Relaxed surfaces of CaSrAu2As2 (P-6m2)

Miller indices refer to the conventional cell with roughly a = 4.4 Å, c = 16.3 Å. A slab's termination, or an adsorbate's site, needn't be the most stable one. Unless it was free, the lattice is the bulk crystal's, which may come from another functional.

A (11-28) slab (28 As, 28 Au, 14 Ca and 14 Sr atoms), relaxed in r2SCAN+rVV10:
84
Lattice="7.6791 0 0 0 24.0838 0 0 0 24.7629" pbc="T T F"
As 6.334 1.029 7.621
As 1.361 7.242 7.629
As 1.323 19.212 7.749
Sr 7.553 3.909 7.838
As 6.333 13.376 7.763
Sr 0.149 10.128 7.913
Au 1.043 0.669 8.088
Au 6.64 6.906 8.095
Ca 7.495 16.066 8.138
Ca 0.149 21.898 8.062
Au 1.058 13.114 8.31
Au 6.612 18.92 8.302
Au 5.305 23.351 9.129
As 4.959 5.417 9.217
Au 2.388 5.489 9.161
Sr 3.852 2.301 9.288
Sr 3.842 8.478 9.311
As 2.755 11.569 9.289
Au 5.305 11.666 9.333
Au 2.35 17.489 9.28
As 2.735 23.343 9.28
Ca 3.898 14.482 9.438
As 4.902 17.453 9.364
Ca 3.77 20.35 9.418
As 1.264 3.828 10.788
Au 6.352 3.905 10.801
Au 1.334 21.801 10.82
As 6.419 21.797 10.838
Sr 7.61 0.783 10.937
Sr 0.071 6.94 10.924
As 6.446 9.962 10.852
Au 1.343 10.14 10.908
As 1.229 15.898 10.913
Au 6.334 15.999 10.932
Ca 7.573 12.969 10.982
Ca 0.112 18.856 11.003
Au 5.159 20.129 12.299
Au 2.526 2.248 12.381
As 5.08 2.248 12.381
Sr 3.844 5.324 12.36
As 2.615 8.388 12.358
Ca 3.834 11.343 12.356
Au 2.521 14.29 12.381
As 5.051 14.29 12.381
Ca 3.834 17.237 12.407
As 2.615 20.191 12.405
Sr 3.844 23.256 12.403
Au 5.159 8.45 12.463
Sr 7.61 3.713 13.826
Ca 0.112 9.724 13.76
Au 6.334 12.581 13.831
Ca 7.573 15.611 13.781
Sr 0.071 21.64 13.839
Au 1.334 6.779 13.943
As 6.419 6.783 13.924
As 1.229 12.682 13.85
Au 1.343 18.439 13.855
As 6.446 18.618 13.911
Au 6.352 0.591 13.962
As 1.264 0.668 13.975
Ca 3.77 8.23 15.345
Ca 3.898 14.098 15.325
As 4.902 11.127 15.399
Au 5.305 16.914 15.43
Sr 3.852 2.195 15.474
As 2.735 5.237 15.483
Au 2.35 11.091 15.483
As 2.755 17.011 15.474
Sr 3.842 20.102 15.452
As 4.959 23.163 15.546
Au 5.305 5.229 15.634
Au 2.388 23.091 15.602
Au 6.612 9.66 16.461
Au 1.058 15.466 16.453
Ca 7.495 12.514 16.625
Au 1.043 3.827 16.674
Ca 0.149 6.682 16.701
Au 6.64 21.674 16.668
Sr 7.553 0.587 16.924
Sr 0.149 18.452 16.85
As 1.323 9.368 17.014
As 6.333 15.204 16.999
As 6.334 3.467 17.141
As 1.361 21.338 17.134

A (10-14) slab (32 As, 32 Au, 16 Ca and 16 Sr atoms), relaxed in r2SCAN+rVV10 with the first 32 atoms held:
96
Lattice="8.867 0 0 0 22.392 0 0 0 26.5764" pbc="T T F"
As 2.217 13.852 12.1
As 6.65 13.852 12.1
Au 0 8.347 12.187
Au 4.434 8.347 12.187
Au 0 19.543 12.187
Au 4.434 19.543 12.187
As 2.217 2.842 12.275
As 6.65 2.842 12.275
Ca 2.217 10.653 12.602
Ca 6.65 10.653 12.602
Sr 0 16.245 12.597
Sr 4.434 16.245 12.597
Ca 0 5.164 12.705
Ca 4.434 5.164 12.705
Sr 2.217 21.963 12.709
Sr 6.65 21.963 12.709
Au 0 12.887 12.949
Au 4.434 12.887 12.949
As 2.217 7.469 13.119
As 6.65 7.469 13.119
As 2.217 18.665 13.119
As 6.65 18.665 13.119
Au 0 2.051 13.288
Au 4.434 2.051 13.288
As 0 11.219 14.894
As 4.434 11.219 14.894
Au 2.217 5.714 14.982
Au 6.65 5.714 14.982
Au 2.217 16.91 14.982
Au 6.65 16.91 14.982
As 0 0.208 15.069
As 4.434 0.208 15.069
Au 0 7.664 8.907
As 0 5.21 9.187
As 0 16.414 9.322
As 4.434 16.419 9.327
As 4.434 5.396 9.542
Au 2.209 10.92 9.644
Au 6.659 10.92 9.644
Au 2.216 22.02 9.571
Au 6.651 22.02 9.571
Sr 2.215 18.65 9.748
Sr 6.652 18.65 9.748
As 0 9.951 9.945
Ca 0 13.331 9.905
Ca 4.434 13.31 9.931
Sr 0 2.141 10.025
Sr 4.434 2.216 10.02
Ca 2.581 7.567 10.008
Ca 6.286 7.567 10.008
As 4.434 10.037 10.114
Au 2.218 15.507 10.125
Au 6.649 15.507 10.125
As 0 21.209 10.115
As 4.434 21.238 10.133
Au 2.148 4.609 10.405
Au 6.719 4.609 10.405
Ca 0 8.105 15.285
Ca 4.434 8.099 15.307
Sr 2.217 13.616 15.455
Sr 6.651 13.616 15.455
Sr 4.434 19.389 15.451
Ca 2.206 2.482 15.564
Ca 6.661 2.482 15.564
Sr 0 19.375 15.591
As 0 4.91 15.876
As 4.434 4.926 15.871
Au 2.218 10.246 15.861
Au 6.649 10.246 15.861
As 0 16.09 15.924
As 4.434 16.07 15.899
Au 2.243 21.73 16.167
Au 6.625 21.73 16.167
Au 0 3.145 17.823
Au 4.434 3.211 17.806
Au 4.434 14.337 17.86
Au 0 14.357 17.869
Ca 2.203 5.4 18.022
Ca 6.664 5.4 18.022
As 2.219 8.72 18.007
As 6.648 8.72 18.007
As 2.016 19.984 18.063
As 6.851 19.984 18.063
Ca 4.434 0.217 18.239
Au 0 7.767 18.222
Au 4.434 7.753 18.234
Sr 2.251 16.747 18.174
Sr 6.616 16.747 18.174
Ca 0 0.056 18.283
Sr 0 11.2 18.294
Sr 4.434 11.193 18.297
Au 4.434 19.593 18.481
As 2.222 2.317 18.659
As 6.645 2.317 18.659
As 2.215 13.446 18.69
As 6.652 13.446 18.69

A (0001) slab (8 As, 8 Au, 4 Ca and 4 Sr atoms), relaxed in r2SCAN+rVV10 with the first 10 atoms held:
24
Lattice="4.4335 0 0 0 7.6791 0 0 0 31.6951" pbc="T T F"
Au 2.217 1.28 13.489
Au 0 5.119 13.489
As 0 2.56 13.608
As 2.217 6.399 13.608
Sr 0 0 15.69
Sr 2.217 3.84 15.69
As 2.217 1.28 17.81
Au 0 2.56 17.81
As 0 5.119 17.81
Au 2.217 6.399 17.81
Ca 0 7.557 8.154
As 2.217 1.316 9.376
Au 0 2.578 9.603
As 0 5.108 9.687
Au 2.217 6.406 9.836
Ca 2.217 3.812 11.527
Ca 0 0.018 11.672
Sr 2.217 3.821 19.894
Sr 0 0.026 19.996
Au 0 5.131 21.956
As 2.217 6.407 22
Au 2.217 1.244 22.157
As 0 2.521 22.3
Ca 2.217 3.94 23.558

A (11-22) slab (20 As, 20 Au, 10 Ca and 10 Sr atoms), relaxed in r2SCAN+rVV10:
60
Lattice="7.6791 0 0 0 16.8875 0 0 0 26.0279" pbc="T T F"
As 2.426 12.555 7.498
Au 3.625 14.71 8.103
Au 4.759 12.008 8.183
Sr 3.74 4.996 8.459
As 1.471 7.125 8.481
Ca 7.475 13.852 8.51
As 5.382 16.335 8.702
Au 6.706 7.013 8.917
Sr 3.772 9.262 9.237
Ca 0.127 0.683 9.558
Au 1.389 11.558 9.645
As 2.418 2.57 9.736
As 6.479 11.249 9.824
Au 4.96 2.135 9.854
Sr 0.059 4.582 10.44
Ca 3.69 13.263 10.601
Au 2.443 6.682 10.823
As 5.054 6.656 10.822
As 1.151 15.174 10.868
Au 6.177 15.274 10.92
Sr 0.014 8.752 11.323
Ca 3.61 0.034 11.363
As 2.547 10.698 11.852
Au 1.308 2.006 12.041
As 6.425 2.164 11.952
Au 5.104 10.849 11.992
Sr 3.839 4.033 12.443
Ca 7.599 12.709 12.423
As 1.293 6.116 13.014
Au 6.39 6.116 13.014
Au 2.376 14.56 13.014
As 4.994 14.56 13.014
Sr 3.839 8.199 13.584
Ca 7.599 16.41 13.605
Au 5.104 1.382 14.036
Au 1.308 10.226 13.987
As 6.425 10.068 14.076
As 2.547 1.534 14.176
Sr 0.014 3.48 14.705
Ca 3.61 12.197 14.665
Au 6.177 13.845 15.108
Au 2.443 5.549 15.205
As 5.054 5.575 15.206
As 1.151 13.945 15.159
Ca 3.69 15.856 15.427
Sr 0.059 7.649 15.588
As 6.479 0.983 16.204
Au 4.96 10.097 16.174
As 2.418 9.662 16.292
Au 1.389 0.674 16.383
Ca 0.127 11.548 16.47
Sr 3.772 2.97 16.791
Au 6.706 5.218 17.111
As 5.382 12.784 17.326
As 1.471 5.107 17.547
Ca 7.475 15.267 17.518
Sr 3.74 7.236 17.569
Au 4.759 0.223 17.845
Au 3.625 14.409 17.925
As 2.426 16.564 18.53
